Relaxed structures from a DFT study of interstitial Mo at the 30° Shockley partial in Si (Fd-3m)

They can include metastable forms and reference structures, such as a clean host or a free molecule. Learned potentials proposed many of the starting structures, and made any amorphous part.

The defect in the dipole's cell (MoSi576, charge +2), relaxed in r2SCAN:
577
Lattice="20.5541 -18.8822 0.9265 19.5229 18.8822 -0.7957 0 0 15.3992" pbc="T T T"
Si 11.992 9.031 -0.319
Si 27.566 9.823 -0.261
Si 16.495 5.888 -0.151
Si 25.368 6.69 -0.189
Si 25.356 9.036 -0.187
Si 14.234 9.802 -0.205
Si 14.266 12.167 -0.188
Si 16.545 3.532 -0.084
Si 23.218 3.538 -0.075
Si 23.163 5.891 -0.127
Si 18.719 6.668 -0.123
Si 18.704 9.024 -0.139
Si 20.926 9.809 -0.134
Si 20.94 12.165 -0.105
Si 16.506 12.948 -0.117
Si 23.157 12.953 -0.132
Si 23.196 15.309 -0.065
Si 21.011 2.742 -0.043
Si 16.57 15.307 -0.045
Si 18.809 16.105 -0.019
Si 12.379 -0.41 0.143
Si 18.912 -0.398 0.084
Si 14.55 0.39 0.07
Si 21.118 0.389 0.06
Si 25.758 -2.748 0.245
Si 12.424 -2.778 0.268
Si 28.091 -6.661 0.399
Si 10.29 -6.034 0.437
Si 10.285 -3.725 0.439
Si 30.333 -3.449 0.431
Si 30.328 -5.842 0.498
Si 8.05 -6.725 0.561
Si 5.879 -2.77 0.672
Si 32.622 -2.776 0.804
Si 5.957 -0.389 0.849
Si 3.793 0.411 0.94
Si 39.56 -0.409 1.069
Si 37.368 0.395 1.118
Si 32.974 -0.45 1.169
Si 4.067 2.766 1.165
Si 6.334 3.531 1.244
Si 6.378 5.896 1.321
Si 33.103 3.581 1.432
Si 33.13 5.929 1.469
Si 8.627 6.649 1.519
Si 30.875 2.854 1.571
Si 28.693 6.709 1.598
Si 28.69 9.058 1.641
Si 10.875 9.842 1.58
Si 9.189 -0.624 1.719
Si 10.948 2.695 1.681
Si 13.133 5.88 1.681
Si 26.483 5.932 1.728
Si 15.357 9.027 1.735
Si 24.247 9.805 1.75
Si 13.171 3.517 1.763
Si 26.536 3.584 1.757
Si 19.835 5.883 1.811
Si 15.364 6.666 1.759
Si 22.052 6.668 1.8
Si 22.033 9.021 1.787
Si 17.588 9.807 1.783
Si 17.61 12.166 1.811
Si 24.253 12.154 1.776
Si 19.838 12.953 1.828
Si 28.848 -0.406 1.852
Si 24.478 0.404 1.915
Si 31.012 0.521 1.875
Si 17.672 2.744 1.864
Si 24.338 2.757 1.855
Si 19.889 3.528 1.868
Si 19.892 15.31 1.9
Si 22.116 16.109 1.882
Si 15.594 -0.4 2.043
Si 22.268 -0.399 1.979
Si 11.247 0.369 2.039
Si 17.799 0.391 2.004
Si 17.961 -16.118 2.099
Si 20.189 -15.321 2.082
Si 20.176 -3.536 2.113
Si 15.726 -2.754 2.129
Si 22.398 -2.754 2.115
Si 20.24 -12.963 2.153
Si 15.822 -12.167 2.203
Si 22.471 -12.18 2.17
Si 15.819 -9.814 2.23
Si 22.487 -9.819 2.198
Si 18.038 -9.03 2.194
Si 24.72 -9.043 2.245
Si 18.015 -6.675 2.181
Si 24.709 -6.679 2.221
Si 13.573 -5.907 2.244
Si 20.235 -5.892 2.17
Si 13.527 -3.553 2.194
Si 26.904 -3.534 2.207
Si 11.39 -9.066 2.347
Si 26.943 -5.898 2.299
Si 9.172 -2.884 2.33
Si 29.133 -2.717 2.294
Si 29.201 -9.85 2.402
Si 11.376 -6.726 2.372
Si 31.453 -6.656 2.462
Si 6.941 -5.954 2.501
Si 6.963 -3.615 2.547
Si 33.708 -5.927 2.657
Si 33.767 -3.567 2.727
Si 7.26 0.367 2.697
Si 36.025 -2.778 2.813
Si 2.725 -0.405 2.858
Si 0.537 0.4 2.91
Si 36.284 -0.419 3.034
Si 34.105 0.384 3.113
Si 7.479 2.708 3.152
Si 34.177 2.757 3.316
Si 32.06 6.714 3.425
Si 9.748 3.434 3.538
Si 9.752 5.826 3.478
Si 11.993 9.03 3.532
Mo 29.699 1.405 3.635
Si 29.82 3.773 3.554
Si 29.796 6.085 3.562
Si 11.986 6.649 3.579
Si 14.233 9.807 3.65
Si 27.576 9.813 3.587
Si 14.313 2.736 3.729
Si 27.544 2.845 3.718
Si 16.49 5.883 3.7
Si 23.169 5.889 3.724
Si 18.716 6.665 3.728
Si 25.379 6.682 3.673
Si 18.704 9.023 3.71
Si 25.36 9.034 3.666
Si 20.927 9.809 3.715
Si 14.26 12.174 3.675
Si 20.945 12.167 3.741
Si 16.499 12.951 3.738
Si 23.166 12.954 3.715
Si 27.61 0.346 3.814
Si 21.013 2.744 3.802
Si 16.538 3.525 3.768
Si 23.222 3.534 3.778
Si 16.557 15.31 3.817
Si 23.218 15.312 3.779
Si 18.794 16.106 3.838
Si 18.95 -0.397 3.92
Si 25.443 -0.434 3.917
Si 14.438 0.386 3.95
Si 21.155 0.392 3.899
Si 21.279 -16.114 3.998
Si 16.871 -15.321 4.048
Si 23.52 -15.32 4.023
Si 19.057 -2.751 4.028
Si 12.226 -0.429 4.048
Si 16.913 -12.963 4.113
Si 23.578 -12.96 4.098
Si 19.136 -12.175 4.087
Si 19.144 -9.817 4.116
Si 21.37 -9.035 4.12
Si 21.349 -6.676 4.105
Si 16.904 -5.895 4.107
Si 23.58 -5.903 4.132
Si 16.846 -3.541 4.054
Si 23.516 -3.544 4.066
Si 12.417 -2.775 4.125
Si 25.754 -2.779 4.107
Si 25.82 -12.186 4.163
Si 12.506 -9.828 4.247
Si 25.846 -9.818 4.184
Si 14.718 -9.034 4.167
Si 14.691 -6.682 4.158
Si 28.086 -9.039 4.3
Si 28.096 -6.657 4.252
Si 10.246 -5.916 4.294
Si 10.227 -3.554 4.301
Si 30.35 -3.44 4.285
Si 8.045 -6.72 4.408
Si 30.334 -5.836 4.351
Si 5.92 -2.791 4.512
Si 6.138 -0.428 4.635
Si 32.65 -2.788 4.655
Si 3.931 0.393 4.743
Si 39.501 -0.408 4.95
Si 37.309 0.396 5.017
Si 4.086 2.757 5.004
Si 33.135 -0.496 5.062
Si 6.348 3.521 5.077
Si 6.387 5.89 5.162
Si 31.119 0.521 5.299
Si 33.118 3.608 5.265
Si 33.14 5.948 5.34
Si 8.632 6.646 5.364
Si 10.875 9.842 5.429
Si 10.921 2.681 5.546
Si 30.922 2.841 5.527
Si 13.125 5.869 5.534
Si 28.68 6.722 5.537
Si 28.684 9.067 5.506
Si 13.156 3.501 5.617
Si 26.479 5.913 5.599
Si 15.359 6.658 5.609
Si 22.053 6.667 5.649
Si 15.356 9.02 5.584
Si 22.032 9.019 5.635
Si 17.588 9.803 5.631
Si 24.246 9.803 5.601
Si 24.248 12.151 5.629
Si 17.677 2.744 5.709
Si 24.308 2.753 5.722
Si 19.892 3.529 5.718
Si 26.506 3.554 5.677
Si 19.837 5.883 5.659
Si 17.614 12.162 5.657
Si 19.842 12.952 5.674
Si 19.901 15.309 5.742
Si 22.127 16.11 5.722
Si 15.629 -0.402 5.847
Si 28.985 -0.301 5.817
Si 17.825 0.392 5.825
Si 20.183 -15.318 5.934
Si 22.231 -0.405 5.857
Si 24.429 0.402 5.861
Si 17.953 -16.117 5.956
Si 20.237 -12.96 6.006
Si 22.467 -12.173 6.022
Si 22.488 -9.812 6.049
Si 18.04 -9.028 6.047
Si 18.012 -6.674 6.036
Si 20.231 -5.893 6.024
Si 13.533 -3.557 6.042
Si 20.171 -3.538 5.967
Si 15.731 -2.755 5.971
Si 22.39 -2.757 5.975
Si 11.091 0.349 5.988
Si 15.83 -12.158 6.055
Si 15.822 -9.809 6.085
Si 24.724 -9.032 6.097
Si 24.718 -6.666 6.074
Si 13.577 -5.91 6.088
Si 26.956 -5.877 6.149
Si 26.926 -3.504 6.072
Si 29.165 -2.669 6.133
Si 11.388 -9.07 6.18
Si 11.379 -6.731 6.174
Si 29.203 -9.852 6.251
Si 31.45 -6.656 6.318
Si 9.146 -2.874 6.306
Si 6.935 -5.957 6.354
Si 6.945 -3.619 6.425
Si 33.701 -5.914 6.523
Si 33.746 -3.55 6.611
Si 7.097 0.396 6.648
Si 36.01 -2.772 6.679
Si 2.785 -0.403 6.652
Si 0.592 0.4 6.718
Si 9.146 -0.621 6.96
Si 36.224 -0.413 6.955
Si 7.451 2.726 7.022
Si 34.035 0.404 7.069
Si 34.167 2.776 7.168
Si 9.746 5.831 7.332
Si 32.029 6.722 7.284
Si 9.733 3.443 7.394
Si 29.819 5.942 7.42
Si 11.983 6.649 7.429
Si 11.993 9.029 7.38
Si 27.562 9.827 7.44
Si 29.809 3.594 7.451
Si 16.496 5.886 7.548
Si 25.368 6.68 7.533
Si 25.356 9.029 7.516
Si 14.235 9.802 7.498
Si 14.267 12.167 7.52
Si 14.327 2.736 7.575
Si 27.632 2.783 7.591
Si 16.546 3.531 7.615
Si 23.205 3.536 7.644
Si 23.16 5.889 7.579
Si 18.72 6.667 7.577
Si 18.705 9.023 7.56
Si 20.927 9.808 7.565
Si 20.941 12.164 7.592
Si 16.507 12.946 7.584
Si 23.158 12.952 7.566
Si 23.198 15.308 7.633
Si 27.785 0.439 7.691
Si 21.001 2.741 7.659
Si 16.572 15.305 7.659
Si 18.812 16.105 7.683
Si 21.29 -16.115 7.839
Si 12.38 -0.411 7.841
Si 18.907 -0.4 7.782
Si 25.597 -0.399 7.761
Si 14.551 0.389 7.768
Si 21.111 0.388 7.767
Si 16.867 -15.317 7.902
Si 23.53 -15.323 7.861
Si 23.583 -12.963 7.941
Si 19.135 -12.173 7.939
Si 16.839 -3.538 7.906
Si 23.529 -3.539 7.917
Si 19.047 -2.752 7.881
Si 16.914 -12.96 7.969
Si 25.825 -12.193 8.006
Si 19.147 -9.816 7.967
Si 25.846 -9.823 8.031
Si 14.709 -9.032 8.02
Si 21.371 -9.033 7.971
Si 14.683 -6.682 8.011
Si 21.354 -6.676 7.955
Si 16.894 -5.892 7.96
Si 23.581 -5.896 7.983
Si 12.424 -2.778 7.967
Si 25.755 -2.748 7.958
Si 12.494 -9.815 8.102
Si 28.085 -9.041 8.148
Si 28.091 -6.66 8.104
Si 10.289 -6.035 8.137
Si 10.285 -3.725 8.136
Si 30.334 -3.44 8.144
Si 30.325 -5.834 8.201
Si 8.048 -6.722 8.255
Si 5.88 -2.77 8.369
Si 32.605 -2.719 8.523
Si 5.959 -0.389 8.544
Si 3.796 0.412 8.636
Si 39.586 -0.413 8.774
Si 37.405 0.396 8.835
Si 4.066 2.766 8.863
Si 6.334 3.531 8.943
Si 32.833 -0.377 8.968
Si 6.378 5.896 9.02
Si 33.116 3.606 9.134
Si 33.137 5.945 9.184
Si 8.627 6.648 9.218
Si 28.684 6.742 9.331
Si 28.682 9.075 9.342
Si 10.876 9.841 9.277
Si 9.189 -0.624 9.416
Si 10.949 2.695 9.381
Si 30.905 2.886 9.375
Si 13.134 5.879 9.38
Si 26.492 5.912 9.447
Si 15.36 9.023 9.434
Si 13.172 3.516 9.462
Si 26.522 3.562 9.51
Si 19.835 5.882 9.511
Si 15.365 6.663 9.458
Si 22.049 6.67 9.504
Si 22.033 9.022 9.487
Si 17.59 9.805 9.482
Si 24.247 9.806 9.451
Si 17.614 12.163 9.51
Si 24.253 12.154 9.473
Si 19.841 12.951 9.527
Si 17.67 2.743 9.565
Si 24.331 2.75 9.565
Si 19.884 3.528 9.572
Si 19.897 15.307 9.599
Si 22.121 16.108 9.581
Si 15.593 -0.4 9.742
Si 22.253 -0.403 9.687
Si 28.829 -0.377 9.654
Si 11.248 0.369 9.738
Si 17.798 0.391 9.705
Si 24.449 0.396 9.658
Si 17.972 -16.117 9.798
Si 20.195 -15.318 9.779
Si 20.175 -3.538 9.814
Si 15.725 -2.753 9.829
Si 22.392 -2.754 9.821
Si 20.243 -12.961 9.853
Si 15.825 -12.157 9.908
Si 22.472 -12.178 9.869
Si 15.823 -9.808 9.933
Si 22.488 -9.819 9.898
Si 18.039 -9.026 9.895
Si 24.72 -9.041 9.945
Si 18.015 -6.674 9.882
Si 24.709 -6.679 9.923
Si 13.572 -5.904 9.945
Si 20.233 -5.892 9.871
Si 13.527 -3.551 9.894
Si 26.903 -3.529 9.921
Si 30.895 0.618 9.945
Si 26.941 -5.892 10.001
Si 9.172 -2.883 10.028
Si 29.125 -2.704 9.998
Si 29.202 -9.851 10.101
Si 11.386 -9.059 10.054
Si 11.376 -6.722 10.074
Si 31.454 -6.658 10.16
Si 6.941 -5.952 10.198
Si 6.963 -3.613 10.244
Si 33.705 -5.911 10.356
Si 33.754 -3.547 10.427
Si 7.26 0.367 10.396
Si 36.022 -2.778 10.512
Si 2.741 -0.407 10.558
Si 0.559 0.4 10.61
Si 36.305 -0.425 10.731
Si 34.139 0.379 10.812
Si 7.478 2.707 10.851
Si 34.203 2.76 11.007
Si 32.028 6.718 11.126
Si 9.747 3.434 11.237
Si 9.752 5.825 11.177
Si 11.993 9.029 11.229
Si 29.786 3.725 11.256
Si 29.786 6.033 11.251
Si 11.986 6.648 11.277
Si 14.233 9.806 11.345
Si 27.572 9.829 11.289
Si 14.314 2.737 11.43
Si 27.648 2.775 11.417
Si 16.491 5.882 11.4
Si 23.171 5.89 11.425
Si 18.715 6.666 11.428
Si 25.377 6.688 11.374
Si 18.705 9.023 11.41
Si 25.361 9.036 11.366
Si 20.927 9.81 11.415
Si 14.261 12.172 11.364
Si 20.947 12.166 11.442
Si 16.502 12.948 11.435
Si 23.168 12.955 11.414
Si 27.69 0.407 11.537
Si 21.012 2.743 11.505
Si 16.539 3.525 11.469
Si 23.215 3.536 11.481
Si 16.56 15.306 11.509
Si 23.221 15.312 11.479
Si 18.798 16.103 11.534
Si 18.945 -0.398 11.623
Si 25.52 -0.399 11.614
Si 21.144 0.39 11.604
Si 21.283 -16.114 11.697
Si 16.886 -15.316 11.745
Si 23.522 -15.32 11.722
Si 19.054 -2.751 11.728
Si 12.226 -0.427 11.748
Si 14.438 0.387 11.65
Si 16.921 -12.959 11.813
Si 23.579 -12.961 11.797
Si 19.14 -12.172 11.786
Si 19.147 -9.816 11.816
Si 21.37 -9.034 11.82
Si 21.35 -6.678 11.804
Si 16.903 -5.892 11.807
Si 23.576 -5.9 11.832
Si 16.847 -3.54 11.753
Si 23.523 -3.544 11.766
Si 12.417 -2.773 11.824
Si 25.742 -2.746 11.805
Si 25.82 -12.187 11.862
Si 12.51 -9.832 11.946
Si 25.845 -9.82 11.883
Si 14.714 -9.028 11.866
Si 14.693 -6.679 11.857
Si 28.085 -9.041 11.999
Si 28.094 -6.662 11.95
Si 10.245 -5.911 11.994
Si 30.332 -5.843 12.046
Si 10.227 -3.551 12.001
Si 30.348 -3.455 11.982
Si 8.043 -6.711 12.109
Si 5.923 -2.791 12.214
Si 32.636 -2.745 12.347
Si 6.142 -0.429 12.338
Si 3.936 0.392 12.447
Si 30.943 0.611 12.411
Si 39.523 -0.412 12.644
Si 32.995 -0.414 12.698
Si 37.34 0.394 12.698
Si 4.086 2.757 12.705
Si 6.348 3.521 12.778
Si 6.386 5.889 12.861
Si 33.133 3.611 12.953
Si 33.143 5.948 13.023
Si 30.932 2.863 13.071
Si 8.631 6.646 13.064
Si 10.876 9.839 13.127
Si 10.92 2.682 13.246
Si 13.124 5.87 13.233
Si 28.683 6.743 13.2
Si 28.683 9.075 13.203
Si 13.155 3.502 13.317
Si 26.522 3.558 13.328
Si 26.491 5.91 13.29
Si 15.358 6.658 13.308
Si 22.051 6.67 13.346
Si 15.356 9.02 13.281
Si 22.033 9.022 13.336
Si 17.588 9.803 13.331
Si 24.245 9.809 13.298
Si 24.248 12.155 13.329
Si 28.988 -0.356 13.374
Si 17.678 2.745 13.412
Si 24.331 2.748 13.409
Si 19.893 3.53 13.418
Si 19.837 5.884 13.359
Si 17.615 12.162 13.356
Si 19.843 12.952 13.374
Si 19.901 15.309 13.441
Si 22.127 16.109 13.422
Si 15.628 -0.4 13.549
Si 17.824 0.393 13.528
Si 24.43 0.395 13.527
Si 20.187 -15.318 13.636
Si 22.238 -0.404 13.554
Si 17.961 -16.119 13.653
Si 20.239 -12.96 13.705
Si 22.468 -12.174 13.722
Si 22.488 -9.814 13.748
Si 18.04 -9.026 13.745
Si 18.014 -6.674 13.734
Si 20.231 -5.893 13.723
Si 13.534 -3.555 13.742
Si 20.173 -3.539 13.665
Si 15.731 -2.754 13.671
Si 22.388 -2.756 13.67
Si 11.091 0.35 13.688
Si 15.829 -12.155 13.75
Si 15.824 -9.807 13.781
Si 24.722 -9.035 13.796
Si 24.716 -6.671 13.77
Si 13.577 -5.907 13.786
Si 26.951 -5.881 13.844
Si 26.92 -3.514 13.758
Si 29.155 -2.688 13.826
Si 29.202 -9.854 13.95
Si 11.388 -9.065 13.874
Si 11.38 -6.728 13.873
Si 31.45 -6.662 14.01
Si 9.146 -2.872 14.007
Si 6.936 -5.956 14.059
Si 6.946 -3.619 14.129
Si 33.701 -5.918 14.208
Si 33.752 -3.556 14.277
Si 36.011 -2.777 14.367
Si 2.785 -0.404 14.357
Si 0.592 0.398 14.421
Si 7.097 0.396 14.351
Si 36.218 -0.415 14.601
Si 9.146 -0.621 14.663
Si 34.034 0.414 14.66
Si 7.45 2.726 14.723
Si 34.165 2.774 14.858
Si 29.817 3.577 15.043
Si 9.745 5.832 15.031
Si 32.03 6.716 14.967
Si 9.732 3.443 15.094
Si 29.823 5.928 15.069
Si 11.982 6.651 15.129
Si 27.641 2.774 15.238
Si 27.833 0.429 15.291
Si 14.326 2.737 15.275
Si 25.629 -0.399 15.414
Si 21.29 -16.116 15.541
Si 16.866 -15.319 15.599
Si 23.53 -15.324 15.563
Si 23.582 -12.964 15.641
Si 19.135 -12.174 15.638
Si 16.84 -3.537 15.605
Si 23.531 -3.537 15.61
Si 19.049 -2.751 15.579
Si 16.912 -12.962 15.661
Si 25.825 -12.194 15.706
Si 19.146 -9.817 15.665
Si 25.846 -9.824 15.73
Si 14.709 -9.033 15.715
Si 21.371 -9.033 15.67
Si 14.683 -6.682 15.709
Si 21.355 -6.676 15.652
Si 16.895 -5.892 15.658
Si 23.583 -5.895 15.679
Si 12.496 -9.819 15.793
Si 28.085 -9.043 15.847
